Relaxed surfaces of Fe5Sb2Te2 (P42/m)

Miller indices refer to the conventional cell with roughly a = 9.4 Å, c = 4.0 Å. A slab's termination, or an adsorbate's site, needn't be the most stable one. Unless it was free, the lattice is the bulk crystal's, which may come from another functional.

A (110) slab (20 Fe, 8 Sb and 8 Te atoms, net moment 52 μB), relaxed in r2SCAN:
36
Lattice="3.9578 0 0 0 13.3205 0 0 0 25.7717" pbc="T T F"
Te 1.979 11.459 7.233
Sb 0 4.957 7.333
Te 0 1.368 8.074
Fe 1.979 3.258 8.189
Sb 1.979 7.994 8.174
Fe 0 9.876 8.185
Fe 1.979 5.434 9.168
Fe 0 12.104 9.152
Fe 0 3.577 9.649
Fe 1.979 10.322 9.666
Fe 1.979 1.768 10.062
Fe 0 8.485 10.1
Te 0 5.914 10.974
Fe 1.979 3.944 11.106
Sb 1.979 12.633 11.112
Fe 0 10.762 11.154
Sb 0 2.091 11.872
Te 1.979 8.909 11.904
Te 1.979 4.411 13.868
Sb 0 11.229 13.9
Fe 0 2.559 14.618
Sb 1.979 0.687 14.659
Fe 1.979 9.376 14.666
Te 0 7.407 14.798
Fe 0 4.836 15.672
Fe 1.979 11.553 15.71
Fe 1.979 2.998 16.106
Fe 0 9.744 16.123
Fe 0 1.217 16.62
Fe 1.979 7.886 16.604
Fe 0 3.445 17.587
Sb 1.979 5.326 17.598
Fe 1.979 10.063 17.583
Te 0 11.953 17.698
Sb 0 8.363 18.438
Te 1.979 1.861 18.539

A (111) slab (40 Fe, 16 Sb and 16 Te atoms, net moment 108.9 μB), relaxed in r2SCAN with the first 27 atoms held:
72
Lattice="10.2167 0 0 1.5332 10.101 0 0 0 27.8174" pbc="T T F"
Fe 7.15 1.755 11.468
Fe 2.125 8.222 11.708
Te 1.263 3.867 11.935
Te 9.521 0.608 12.091
Fe 5.086 0.602 12.393
Fe 4.305 7.346 12.351
Sb 9.831 7.154 12.465
Sb 7.782 4.115 12.666
Fe 8.675 9.569 12.879
Fe 2.042 6.147 13.169
Fe 5.626 2.725 13.458
Sb 6.519 8.179 13.672
Fe 7.681 1.59 13.945
Sb 4.469 5.14 13.873
Fe 9.995 4.948 13.987
Te 3.246 1.585 14.246
Te 2.821 8.426 14.403
Fe 1.959 4.072 14.629
Fe 5.617 0.437 14.87
Fe 10.809 6.904 15.111
Te 9.946 2.549 15.337
Te 9.521 9.391 15.494
Fe 2.772 6.027 15.754
Fe 5.086 9.385 15.795
Sb 8.298 5.836 15.868
Sb 6.248 2.797 16.069
Fe 7.142 8.251 16.282
Te 5.322 9.027 6.6
Te 6.474 4.002 7.197
Te 0.627 1.779 7.836
Fe 5.116 6.79 7.925
Te 2.606 5.528 8.05
Fe 8.761 3.289 8.362
Fe 3.542 9.561 8.459
Fe 6.671 2.041 9.045
Fe 4.83 4.695 9.084
Sb 11.353 8.5 9.126
Fe 5.81 8.791 9.119
Fe 0.841 3.955 9.26
Fe 8.835 0.969 9.499
Sb 9.169 5.75 9.459
Fe 3.625 7.422 9.788
Fe 7.113 4.127 10.056
Sb 8.155 9.588 10.132
Fe 1.421 6.227 10.503
Sb 6.111 6.552 10.557
Fe 9.22 3.016 10.69
Te 4.706 2.807 10.814
Te 4.274 9.848 11.015
Fe 3.557 5.336 11.255
Fe 10.755 4.852 16.583
Sb 5.01 6.824 16.924
Fe 4.105 1.383 16.956
Sb 3.029 3.817 17.204
Fe 6.251 0.271 17.355
Fe 8.438 3.559 17.445
Te 1.588 0.251 17.466
Te 1.204 7.17 17.903
Fe 0.518 2.726 18
Fe 5.685 9.285 18.218
Fe 9.143 5.643 18.386
Te 8.488 1.19 18.878
Fe 3.591 8.138 18.879
Fe 1.443 4.775 19.001
Te 7.919 8.054 19.097
Sb 5.137 1.591 19.398
Fe 5.6 6.865 19.41
Sb 6.87 4.532 19.457
Fe 2.76 0.636 19.656
Fe 9.26 3.513 19.706
Sb 3.39 6.043 20.401
Sb 1.398 2.74 20.595

A (100) slab (20 Fe, 8 Sb and 8 Te atoms, net moment 51.5 μB), relaxed in r2SCAN with the first 21 atoms held:
36
Lattice="3.9578 0 0 0 9.419 0 0 0 33.6129" pbc="T T F"
Sb 1.979 8.734 11.788
Te 0 5.554 12.283
Fe 0 0.822 12.798
Te 1.979 2.571 13.576
Fe 0 8.012 13.68
Fe 1.979 0 14.421
Fe 0 1.407 15.162
Te 1.979 6.848 15.266
Fe 0 8.597 16.044
Te 0 3.864 16.559
Sb 1.979 0.685 17.054
Fe 1.979 5.451 17.723
Fe 1.979 3.086 18.308
Sb 0 7.343 18.446
Fe 0 4.709 19.13
Sb 0 2.076 19.815
Fe 1.979 6.333 19.953
Fe 1.979 3.968 20.537
Sb 1.979 8.734 21.207
Te 0 5.554 21.702
Fe 0 0.822 22.217
Te 0 3.919 7.167
Fe 1.979 5.373 8.414
Fe 1.979 3.052 8.876
Sb 0 7.195 8.924
Fe 0 4.645 9.777
Sb 0 1.961 10.303
Fe 1.979 6.317 10.591
Fe 1.979 3.901 11.101
Fe 0 8 23.071
Te 1.979 2.683 23.174
Fe 1.979 0.044 23.755
Fe 0 1.485 24.517
Te 1.979 7.017 24.884
Fe 0 8.73 25.355
Sb 1.979 0.89 26.327

A (320) slab (40 Fe, 16 Sb and 16 Te atoms, net moment 102 μB), relaxed in r2SCAN with the first 34 atoms held:
72
Lattice="3.9578 0 0 0 33.9606 0 0 0 27.583" pbc="T T F"
Te 1.979 27.065 11.399
Te 0 12.239 11.517
Fe 1.979 14.204 11.606
Fe 0 9.419 11.718
Fe 1.979 7.837 11.882
Fe 0 6.255 12.046
Fe 1.979 1.47 12.157
Te 0 3.436 12.246
Te 1.979 22.57 12.365
Sb 0 33.456 12.606
Sb 1.979 18.868 12.683
Fe 0 20.683 12.687
Fe 1.979 16.175 12.972
Fe 0 14.368 13.188
Fe 1.979 12.561 13.404
Fe 0 8.053 13.689
Sb 1.979 9.867 13.693
Sb 0 29.241 13.77
Te 1.979 6.166 14.011
Te 0 25.3 14.13
Fe 1.979 27.266 14.218
Fe 0 22.481 14.33
Fe 1.979 20.899 14.494
Fe 0 19.317 14.658
Fe 1.979 14.532 14.77
Te 0 16.497 14.859
Te 1.979 1.671 14.977
Sb 0 12.557 15.218
Sb 1.979 31.93 15.296
Fe 0 33.744 15.3
Fe 1.979 29.237 15.584
Fe 0 27.43 15.8
Fe 1.979 25.623 16.017
Sb 1.979 22.929 16.305
Te 1.979 30.33 7.174
Sb 1.979 26.801 7.787
Fe 0 28.681 7.846
Sb 0 3.02 8.527
Te 0 33.384 8.66
Fe 1.979 1.209 9.076
Fe 0 30.653 9.218
Fe 1.979 28.929 9.456
Fe 0 27.186 9.633
Te 1.979 9.363 9.658
Sb 1.979 5.85 10.008
Fe 0 7.623 10.109
Fe 1.979 3.165 10.409
Fe 0 1.306 10.616
Fe 1.979 33.488 10.765
Sb 0 16.015 11.085
Fe 0 29.115 11.067
Sb 1.979 30.895 11.249
Fe 0 21.128 16.262
Sb 0 8.571 16.396
Te 0 4.454 16.652
Te 1.979 19.387 16.694
Fe 1.979 6.498 16.772
Fe 0 1.644 16.91
Fe 1.979 33.956 17.055
Fe 1.979 27.597 17.329
Fe 0 32.312 17.252
Te 0 29.434 17.647
Sb 0 25.774 17.905
Fe 1.979 8.409 18.189
Fe 0 6.572 18.276
Fe 1.979 4.706 18.469
Fe 0 0.213 18.787
Sb 1.979 2.01 18.922
Te 1.979 32.446 19.297
Fe 1.979 6.674 19.801
Te 0 8.569 20.094
Sb 0 4.874 20.356

A (210) slab (30 Fe, 12 Sb and 12 Te atoms, net moment 77.1 μB), relaxed in r2SCAN with the first 24 atoms held:
54
Lattice="3.9578 0 0 0 21.0615 0 0 0 28.7815" pbc="T T F"
Te 0 10.731 11.352
Sb 0 14.686 11.484
Fe 1.979 12.67 11.684
Fe 0 6.309 12.988
Te 1.979 4.396 13.074
Sb 1.979 8.109 13.217
Fe 1.979 10.817 13.265
Fe 0 12.637 13.274
Fe 1.979 14.457 13.284
Sb 1.979 17.165 13.332
Te 1.979 20.877 13.475
Fe 0 18.965 13.561
Fe 1.979 12.603 14.864
Sb 0 10.588 15.064
Te 0 14.543 15.196
Fe 0 17.365 15.347
Fe 1.979 18.955 15.38
Fe 0 20.545 15.414
Te 0 2.307 15.565
Sb 0 6.261 15.697
Fe 1.979 4.246 15.897
Fe 0 18.946 17.2
Te 1.979 17.033 17.286
Sb 1.979 20.745 17.429
Te 0 19.225 7.156
Sb 0 1.873 7.328
Fe 1.979 0.017 7.662
Sb 1.979 4.535 9.102
Fe 1.979 19.164 9.061
Fe 1.979 1.809 9.22
Te 1.979 8.066 9.155
Fe 0 21.002 9.189
Fe 0 6.293 9.424
Fe 1.979 20.896 10.693
Sb 0 18.796 10.817
Te 0 1.849 11.057
Fe 0 4.681 11.149
Fe 1.979 6.307 11.207
Fe 0 7.913 11.206
Fe 1.979 2.369 17.429
Fe 0 4.234 17.442
Sb 1.979 8.691 17.386
Fe 1.979 6.038 17.505
Te 1.979 12.632 17.749
Fe 0 10.469 17.793
Fe 1.979 4.161 18.978
Sb 0 2.287 19.307
Fe 0 8.672 19.394
Fe 1.979 10.46 19.376
Fe 0 12.231 19.437
Te 0 5.887 19.604
Fe 0 10.483 20.977
Sb 1.979 12.332 21.325
Te 1.979 8.751 21.44

A (120) slab (30 Fe, 12 Sb and 12 Te atoms, net moment 77 μB), relaxed in r2SCAN with the first 32 atoms held:
54
Lattice="3.9578 0 0 0 21.0615 0 0 0 30.1499" pbc="T T F"
Sb 0 9.976 11.342
Sb 1.979 6.883 11.352
Fe 0 12.637 11.907
Sb 0 15.298 12.472
Sb 1.979 18.39 12.463
Fe 0 5.391 12.721
Fe 1.979 11.345 12.835
Fe 0 7.78 12.929
Te 0 0.394 13.442
Fe 1.979 13.721 13.369
Te 1.979 3.641 13.619
Fe 1.979 6.318 14.014
Te 1.979 8.996 14.408
Te 0 12.243 14.585
Fe 1.979 19.977 14.658
Fe 0 4.857 15.098
Fe 1.979 1.292 15.193
Fe 0 7.246 15.306
Sb 1.979 15.308 15.565
Sb 0 18.4 15.555
Fe 0 0 16.12
Sb 0 2.661 16.685
Sb 1.979 5.753 16.675
Fe 0 13.816 16.934
Fe 1.979 19.769 17.047
Fe 0 16.205 17.142
Fe 1.979 1.084 17.581
Te 0 8.819 17.654
Te 1.979 12.065 17.832
Fe 1.979 14.743 18.226
Te 1.979 17.421 18.62
Te 0 20.667 18.798
Sb 1.979 19.184 7.175
Fe 0 17.853 8.534
Fe 0 20.172 8.75
Te 0 12.828 9.217
Te 1.979 16.196 9.201
Te 1.979 0.461 9.928
Fe 1.979 18.825 9.855
Fe 1.979 11.559 10.48
Fe 0 17.478 10.904
Fe 1.979 13.928 10.965
Fe 0 19.865 11.123
Fe 1.979 7.382 18.826
Fe 0 13.282 19.311
Fe 1.979 9.77 19.445
Fe 0 15.651 19.464
Sb 0 5.849 19.922
Fe 0 8.512 20.295
Sb 1.979 14.364 20.872
Sb 0 11.143 21.017
Fe 1.979 7.264 21.197
Fe 1.979 9.552 21.814
Te 0 8.041 22.962

A (310) slab (40 Fe, 16 Sb and 16 Te atoms, net moment 102.2 μB), relaxed in r2SCAN with the first 44 atoms held:
72
Lattice="3.9578 0 0 0 29.7854 0 0 0 30.6477" pbc="T T F"
Sb 1.979 2.972 11.703
Fe 1.979 5.646 12.133
Fe 0 20.77 12.142
Fe 0 7.446 12.4
Fe 1.979 22.339 12.4
Fe 1.979 9.246 12.667
Fe 0 23.908 12.658
Sb 1.979 11.921 13.097
Te 0 26.681 13.206
Fe 0 13.67 13.578
Te 1.979 15.576 13.764
Fe 1.979 28.554 13.809
Sb 0 0.792 13.896
Sb 0 5.165 13.882
Fe 1.979 7.188 13.969
Te 1.979 20.167 14.015
Fe 0 22.072 14.2
Te 0 9.061 14.572
Sb 1.979 23.821 14.681
Fe 0 11.834 15.12
Fe 1.979 26.496 15.112
Fe 1.979 13.403 15.378
Fe 0 28.296 15.378
Fe 1.979 0.311 15.645
Fe 0 14.973 15.637
Sb 1.979 2.985 16.076
Te 0 17.746 16.185
Fe 0 4.735 16.557
Te 1.979 6.64 16.742
Fe 1.979 19.619 16.788
Sb 0 21.642 16.875
Sb 0 26.015 16.861
Fe 1.979 28.038 16.948
Te 1.979 11.231 16.993
Fe 0 13.137 17.179
Te 0 0.126 17.551
Sb 1.979 14.886 17.66
Fe 0 2.899 18.099
Fe 1.979 17.56 18.09
Fe 1.979 4.468 18.357
Fe 0 19.361 18.357
Fe 0 6.037 18.615
Fe 1.979 21.161 18.624
Te 0 8.81 19.163
Sb 1.979 29.62 7.402
Te 1.979 3.43 7.744
Fe 0 1.637 7.944
Fe 0 29.526 9.296
Fe 1.979 1.451 9.558
Fe 0 3.211 9.758
Te 0 6.038 10.059
Sb 1.979 20.707 10.263
Te 1.979 24.335 10.606
Fe 0 22.561 10.66
Sb 0 9.603 10.813
Fe 1.979 7.688 10.881
Te 1.979 28.896 10.922
Fe 0 1.253 11.174
Fe 1.979 10.758 19.761
Sb 0 12.849 19.91
Fe 1.979 19.133 19.868
Sb 0 17.225 19.953
Te 1.979 2.424 20.115
Fe 0 4.214 20.122
Te 0 20.955 20.522
Sb 1.979 5.908 20.687
Fe 1.979 8.621 20.986
Fe 0 10.47 21.25
Fe 1.979 12.269 21.602
Sb 0 8.315 22.847
Fe 1.979 10.201 22.759
Te 0 11.979 23.488

A (121) slab (40 Fe, 16 Sb and 16 Te atoms, net moment 110 μB), relaxed in r2SCAN with the first 29 atoms held:
72
Lattice="10.2167 0 0 3.0664 11.9152 0 0 0 25.5741" pbc="T T F"
Te 6.204 8.032 10.562
Fe 7.408 3.352 10.832
Fe 3.833 9.31 10.832
Te 11.679 10.588 11.102
Sb 4.981 4.518 11.219
Fe 9.671 4.734 11.273
Fe 5.897 10.679 11.389
Fe 3.842 11.905 11.531
Fe 7.492 5.758 11.639
Sb 2.931 1.548 11.894
Te 9.72 7.419 11.882
Te 6.629 1.52 12.665
Sb 3.202 7.391 12.654
Fe 8.858 3.181 12.909
Fe 5.358 8.949 13.016
Fe 3.302 10.175 13.159
Fe 6.678 4.205 13.275
Sb 1.152 4.421 13.329
Te 7.737 10.266 13.446
Fe 8.941 5.587 13.716
Fe 5.366 11.544 13.716
Te 10.146 0.907 13.986
Sb 6.514 6.753 14.103
Fe 11.205 6.969 14.158
Fe 4.364 0.999 14.274
Fe 2.308 2.225 14.416
Fe 9.025 7.992 14.523
Sb 4.464 3.783 14.778
Te 11.254 9.654 14.767
Te 4.248 6.725 6.492
Sb 8.763 0.281 7.397
Te 10.307 8.368 7.362
Sb 3.856 2.506 7.821
Fe 6.129 1.049 8.164
Fe 2.207 7.012 8.165
Fe 4.013 5.12 8.445
Fe 8.186 2.509 8.521
Fe 4.31 8.212 8.605
Fe 12.436 9.549 8.592
Te 8.053 5.121 8.734
Fe 10.296 10.638 8.707
Sb 4.371 10.959 8.708
Fe 5.968 3.53 8.894
Fe 10.114 6.663 9.313
Fe 3.02 0.699 9.517
Te 8.046 10.977 9.691
Sb 1.8 4.975 9.918
Fe 7.431 0.873 10.101
Fe 5.115 1.818 10.317
Fe 3.876 6.686 10.298
Fe 11.974 7.914 10.345
Sb 9.903 2.209 10.441
Sb 4.705 9.577 15.499
Te 8.254 3.721 15.558
Fe 6.796 11.095 15.805
Fe 10.37 5.485 15.862
Fe 1.731 0.509 16.164
Fe 8.168 6.501 16.253
Sb 2.632 6.616 16.331
Fe 3.815 1.811 16.489
Fe 10.529 7.926 16.69
Fe 5.96 3.239 16.811
Fe 2.51 9.175 16.896
Sb 8.176 9.1 16.978
Te 1.533 3.106 17.08
Fe 3.819 4.399 17.143
Fe 10.607 10.407 17.177
Te 6.017 0.765 17.642
Sb 5.976 5.704 17.591
Te 12.964 11.393 18.104
Sb 6.323 11.737 18.279
Te 9.753 6.149 18.359
